Relaxed structures: amorphous Fe50B25Ni18Ta7

A learned potential made each cell by melting and quenching, and DFT then relaxed it at 0 K.

A cell of the glass, with its volume free (25 B, 50 Fe, 18 Ni and 7 Ta atoms), relaxed in r2SCAN:
100
Lattice="10.1247 0 0 0 10.1247 0 0 0 10.1247" pbc="T T T"
Fe 7.779 4.089 0.022
B 8.723 9.788 0.003
B 1.912 1.407 0.076
B 2.056 9.669 0.344
Fe 4.014 1.107 0.354
Ni 0.069 4.106 0.418
B 7.01 5.899 0.554
Ni 0.04 1.45 0.78
Ni 6.309 2.203 0.798
B 4.489 3.155 0.791
Fe 4.019 8.775 0.789
Ni 5.268 6.765 1.033
B 3.164 6.831 1.194
B 10.015 7.189 1.171
Ta 7.676 8.011 1.292
Fe 3.741 4.828 1.641
Fe 1.411 5.706 1.598
Fe 0.063 9.301 1.57
Fe 1.84 2.973 1.683
Fe 8.691 2.915 1.84
Fe 8.615 5.601 1.877
Fe 8.103 0.463 1.964
Fe 6.241 4.33 2.012
Fe 2.171 0.61 2.054
Fe 5.771 0.108 2.198
Fe 1.985 8.166 2.32
B 5.24 8.177 2.549
Ta 4.384 2.368 2.854
Fe 0.149 1.62 3.168
B 7.979 4.185 3.215
Fe 0.218 4.421 3.243
Ni 10.08 7.193 3.199
Fe 6.184 6.379 3.27
Fe 3.654 6.583 3.253
B 8.855 8.912 3.271
Ni 3.796 9.53 3.25
Fe 6.989 2.164 3.35
B 4.679 4.691 3.548
B 8.088 7.223 3.531
Fe 2.595 4.217 3.849
B 1.613 6.193 3.825
Fe 6.796 8.769 3.821
Ni 0.597 9.527 4.085
Fe 2.461 1.491 4.32
Fe 6.438 4.218 4.523
B 1.035 3.07 4.643
Fe 8.698 5.558 4.564
Fe 8.819 3.078 4.739
Ta 8.249 0.473 4.855
Fe 4.711 8.05 4.928
Ta 5.297 0.6 5.001
Ni 2.142 7.806 5.041
B 3.125 9.674 5.109
B 0.367 6.506 5.257
Ni 8.977 8.032 5.278
Fe 4.306 3.221 5.445
Fe 4.576 5.693 5.489
Fe 0.338 1.44 5.563
Fe 6.841 6.488 5.61
Fe 2.194 5.413 5.848
Fe 6.729 2.423 5.971
B 3.319 1.043 6.155
Fe 0.133 4.305 6.163
B 7.84 4.38 6.429
Ni 6.8 8.732 6.358
B 6.009 4.399 6.526
Fe 1.711 9.843 6.527
Fe 2.106 2.863 6.663
B 5.315 7.428 6.839
Fe 4.311 9.389 6.94
Ni 8.964 6.259 6.951
Fe 9.268 9.864 7.057
Fe 8.837 2.228 7.162
Ni 3.389 6.976 7.255
Ta 0.71 7.744 7.431
Fe 6.864 0.557 7.525
B 0.66 1.191 7.494
Fe 4.658 1.829 7.494
Fe 4.13 4.39 7.696
Fe 6.686 3.2 8.206
Ta 6.753 5.959 8.218
Ni 2.599 1.091 8.335
Ni 9.017 4.281 8.258
Ta 1.402 5.188 8.43
Fe 8.107 8.39 8.503
Ni 2.906 8.908 8.743
Ni 5.351 8.078 8.772
B 4.819 10.072 8.84
Fe 0.624 2.605 8.87
Fe 0.508 9.96 9.085
B 5.847 1.397 9.16
B 4.876 2.839 9.276
Ni 8.26 1.541 9.454
Fe 3.544 6.219 9.451
Fe 2.827 3.399 9.561
Fe 9.169 6.279 9.594
Fe 5.366 4.693 9.869
B 9.622 8.261 9.917
Ni 6.581 9.888 9.994
Fe 1.516 7.58 10.063

A cell of the glass, with its volume free (25 B, 50 Fe, 18 Ni and 7 Ta atoms), relaxed in r2SCAN:
100
Lattice="10.1261 0 0 0 10.1261 0 0 0 10.1261" pbc="T T T"
Fe 4.473 2.583 0.415
Ni 8.617 4.164 0.387
Ni 2.995 10.124 0.359
Ta 0.265 5.843 0.546
Ni 9.124 0.294 0.599
Fe 5.224 0.117 0.928
B 1.089 0.736 0.858
Fe 2.249 4.062 0.888
Ni 6.548 8.232 1.025
Ni 7.88 6.325 1.141
Fe 0.252 2.653 1.343
Fe 3.949 7.897 1.427
Fe 4.297 5.215 1.474
Ta 1.218 8.55 1.507
B 7.222 4.516 1.81
Fe 7.845 2.364 1.861
Fe 2.524 1.894 2.03
B 5.69 3.726 2.001
B 2.437 6.418 1.958
Ni 7.27 0.139 2.063
B 3.959 3.408 2.33
B 0.468 4.323 2.574
Fe 9.961 0.636 2.817
Fe 5.353 1.81 2.769
Fe 6.174 6.256 2.769
Ni 3.28 9.949 2.799
Ta 8.515 8.174 2.884
Ni 0.562 6.5 3.011
Fe 8.697 5.175 3.09
B 4.072 6.42 3.052
Fe 2.467 4.737 3.234
Ta 5.411 8.88 3.334
B 1.171 2.849 3.395
Fe 7.008 3.61 3.692
Fe 2.611 7.638 3.657
Fe 4.837 4.515 4.023
Fe 9.271 2.636 4.086
Fe 3.384 2.63 4.248
Fe 1.706 0.795 4.294
Ta 7.317 0.703 4.521
Fe 0.599 8.778 4.451
Fe 0.447 4.622 4.65
Ni 4.717 0.738 4.817
B 5.582 2.509 4.878
B 1.399 6.362 4.856
Fe 6.959 8.01 4.947
Fe 4.567 7.044 4.952
B 8.609 4.424 5.056
Fe 6.978 5.737 5.113
Fe 3.219 9.197 5.248
B 8.7 8.968 5.333
Fe 9.429 6.845 5.356
Ni 1.458 2.776 5.517
Fe 9.725 0.729 5.638
Ni 2.892 5.173 5.628
Fe 7.058 3.414 6.031
B 4.987 5.36 6.007
B 1.486 9.884 6.208
Fe 1.854 7.657 6.268
Ni 4.594 3.442 6.468
B 5.895 6.846 6.535
Fe 3.227 1.266 6.615
B 8.09 1.635 6.605
Fe 9.586 3.099 6.654
B 7.867 9.935 6.707
Ta 5.353 9.129 6.753
Fe 6.095 1.458 6.931
Fe 8.595 5.234 6.976
Fe 0.885 5.507 7.011
Fe 7.819 7.768 7.131
Fe 9.943 8.94 7.172
Ni 1.007 1.307 7.514
Ni 2.276 3.574 7.57
Ni 6.053 5.097 7.707
Ta 3.76 6.69 7.686
Fe 2.782 9.379 7.844
B 9.535 6.931 7.861
B 3.928 2.528 8.193
B 6.09 7.343 8.201
Ni 8.814 0.906 8.307
B 5.623 3.032 8.427
Fe 7.791 3.312 8.353
Ni 4.655 0.768 8.73
Ni 1.188 7.283 8.688
Fe 0.275 3.527 8.949
B 1.877 5.09 8.932
Fe 7.026 9.372 8.91
Fe 4 4.426 9.048
Fe 7.852 6.12 9.002
Fe 0.823 9.65 9.236
Fe 4.664 8.538 9.332
Fe 2.274 1.998 9.481
B 0.25 1.505 9.563
B 2.641 8.336 9.65
Fe 6.783 1.581 9.846
Fe 9.071 8.078 9.812
B 8.826 2.247 9.954
Fe 5.537 6.41 9.956
Fe 6.27 4.171 10.121
Fe 2.89 6.395 10.107

A cell of the glass, with its volume free (25 B, 50 Fe, 18 Ni and 7 Ta atoms), relaxed in r2SCAN:
100
Lattice="10.1344 0 0 0 10.1344 0 0 0 10.1344" pbc="T T T"
B 4.698 7.544 0.193
Fe 4.004 9.586 0.277
B 6.083 4.016 0.352
Ni 1.878 5.391 0.375
Fe 2.403 7.741 0.371
Fe 0.085 8.875 0.589
Fe 4.028 3.969 0.741
B 3.76 6.108 0.708
Fe 7.905 3.245 0.809
B 1.918 9.87 0.756
Fe 8.376 0.395 1.077
Ta 5.664 1.6 1.125
Fe 6.266 8.813 1.178
Fe 8.409 7.278 1.318
Fe 1.872 3.207 1.423
Ni 9.841 4.98 1.361
B 0.569 6.867 1.369
Fe 5.814 6.049 1.551
Fe 3.172 1.185 1.811
B 2.932 9.328 2.046
Fe 9.799 2.49 2.099
Ni 4.132 7.741 2.275
Ni 0.836 0.403 2.393
B 4.685 9.878 2.395
Fe 5.632 3.845 2.607
Fe 3.224 5.315 2.643
B 3.773 2.981 2.664
Ni 1.58 8.033 2.705
Fe 7.54 2.243 2.888
Ta 7.891 5.029 2.923
Fe 9.3 8.855 3.03
Ni 9.847 6.552 3.179
Fe 6.963 10.079 3.152
B 9.033 0.77 3.255
Fe 7.139 7.608 3.348
Fe 0.894 4.244 3.389
Ni 2.114 2.101 3.678
B 1.51 6.227 3.806
Fe 4.998 1.376 3.983
B 3.004 7.158 3.99
B 8.936 3.305 4.05
Fe 2.896 9.688 4.119
Ta 5.179 6.097 4.179
Ni 5.132 8.872 4.21
Ni 4.021 3.632 4.556
B 8.826 7.272 4.715
Fe 0.476 0.029 4.859
Ta 6.714 3.592 5.007
Fe 7.94 1.345 5.095
Fe 0.846 7.794 5.145
Fe 0.12 2.324 5.165
Ni 8.219 9.129 5.204
B 6.339 0.002 5.28
B 1.852 3.391 5.254
Ta 9.785 5.103 5.428
Ni 7.373 6.142 5.421
Ta 2.623 5.49 5.603
Fe 2.912 1.469 5.762
Fe 3.749 7.667 5.996
Fe 6.226 8.026 6.199
B 9.232 0.38 6.496
Ni 2.294 9.42 6.547
Ni 4.654 9.97 6.452
Fe 5.646 2.043 6.691
Fe 5.284 5.06 6.708
B 7.634 4.733 6.758
Ni 3.472 3.405 6.91
Fe 8.991 7.575 6.912
B 0.323 9.277 7.021
Fe 1.01 3.856 7.135
Ta 8.711 2.628 7.229
Fe 7.207 0.043 7.307
Ni 0.848 1.234 7.263
B 4.922 6.9 7.54
Fe 1.264 7.042 7.461
Fe 9.225 5.288 7.927
Fe 7.034 6.495 7.907
Ni 3.058 1.193 8.151
Fe 3.178 5.649 8.307
Ni 3.514 8.174 8.346
Ni 6.96 4.005 8.468
B 10.044 8.396 8.545
B 1.122 5.218 8.643
Fe 9.227 0.195 8.678
Fe 5.165 0.655 8.725
Fe 5.785 8.492 8.695
Fe 4.832 3.122 8.806
Fe 1.617 9.494 8.838
Fe 7.272 1.807 9.142
Fe 2.315 3.35 9.068
Fe 5.268 5.66 9.322
Fe 8.104 8.336 9.298
Fe 10.045 3.699 9.584
Fe 10.059 6.63 9.593
B 6.964 10.018 9.617
B 3.607 1.788 10.034
B 9.181 1.897 9.956
Fe 1.095 1.413 10.068
Fe 7.762 5.473 10.077
B 6.567 7.155 10.056

A cell of the glass, with its volume free (25 B, 50 Fe, 18 Ni and 7 Ta atoms), relaxed in r2SCAN:
100
Lattice="10.1403 0 0 0 10.1403 0 0 0 10.1403" pbc="T T T"
B 4.177 3.594 0.103
B 6.744 5.962 0.203
Ni 0.329 2.994 0.381
B 9.416 7.69 0.539
Fe 4.643 1.648 0.698
Ni 0.182 5.629 0.685
Fe 2.584 10.043 0.764
Fe 8.883 0.941 0.874
B 0.941 1.13 0.949
Ni 7.079 2.349 0.896
B 1.956 8.031 0.939
Fe 0.271 9.328 1.214
Fe 6.037 4.321 1.306
Ni 7.778 8.905 1.424
Ni 8.158 6.498 1.482
Fe 2.829 6.26 1.647
Fe 5.161 9.452 1.58
Fe 5.347 6.975 1.651
B 6.87 0.595 1.783
Fe 2.466 2.27 1.78
Fe 3.86 4.186 2.032
Ta 8.723 3.883 2.092
B 3.7 0.623 2.321
Fe 0.569 7.281 2.372
Fe 0.085 1.832 2.609
Fe 3.237 8.342 2.679
Ta 1.36 4.517 2.798
Fe 5.335 1.98 2.884
B 7.424 7.712 3.119
Fe 1.82 0.199 3.182
Fe 6.609 5.694 3.184
Ni 7.901 1.606 3.307
B 5.253 4.103 3.486
Ta 9.235 9.437 3.547
Fe 6.577 9.731 3.539
B 2.147 6.687 3.668
B 1.574 2.352 3.808
Fe 3.98 5.784 3.903
Fe 5.402 7.809 3.907
Ta 9.074 6.105 4.074
Fe 7.139 3.671 4.227
Fe 4.177 10.113 4.161
Fe 9.748 3.418 4.411
Ni 3.316 3.318 4.487
Fe 1.186 8.395 4.517
Ni 0.503 1.111 5.066
Ni 5.827 1.528 5.137
B 7.522 0.294 5.154
B 5.197 3.591 5.159
Ni 7.804 8.178 5.168
B 2.288 10.058 5.222
B 1.488 3.029 5.379
Ta 1.639 5.384 5.518
Ta 6.415 5.973 5.647
B 8.406 4.364 5.684
Ta 3.431 7.778 5.673
Fe 8.293 2.066 5.821
B 9.701 8.193 5.808
Fe 5.87 9.181 5.955
Ni 4.187 4.986 6.362
Fe 3.876 0.318 6.509
Fe 9.006 6.257 6.565
Fe 6.548 3.549 6.68
Fe 10.126 3.084 6.842
Fe 1.086 9.43 6.843
Fe 8.792 10.054 6.866
Fe 1.867 1.528 6.977
Fe 4.358 2.579 6.994
Fe 1.02 7.164 6.977
Fe 2.307 3.773 7.33
Fe 6.472 1.124 7.378
Ni 7.266 7.655 7.486
B 9.388 8.072 7.611
Ni 8.416 4.359 7.704
Fe 4.851 6.941 7.69
B 2.814 8.112 7.906
Fe 2.709 6.042 8.123
Fe 5.041 9.134 8.147
B 7.052 9.469 8.081
Fe 6.431 5.372 8.417
B 3.994 4.225 8.465
Ni 0.463 5.014 8.469
B 4.689 1.08 8.559
Ni 2.742 9.955 8.558
Fe 8.412 2.094 8.729
B 0.985 2.943 8.654
Fe 0.466 0.788 9.018
Fe 5.784 3.022 9.052
Ni 8.737 6.636 9.116
Fe 2.911 2.189 9.228
Fe 0.952 8.07 9.215
Fe 8.749 9.212 9.235
Ni 6.36 7.823 9.738
Fe 6.503 0.351 9.779
B 4.381 9.998 9.837
Fe 4.552 5.644 9.941
Fe 3.671 7.98 9.927
Ni 8.092 4.41 9.981
B 1.999 6.452 10
Fe 2.265 4.372 10.073
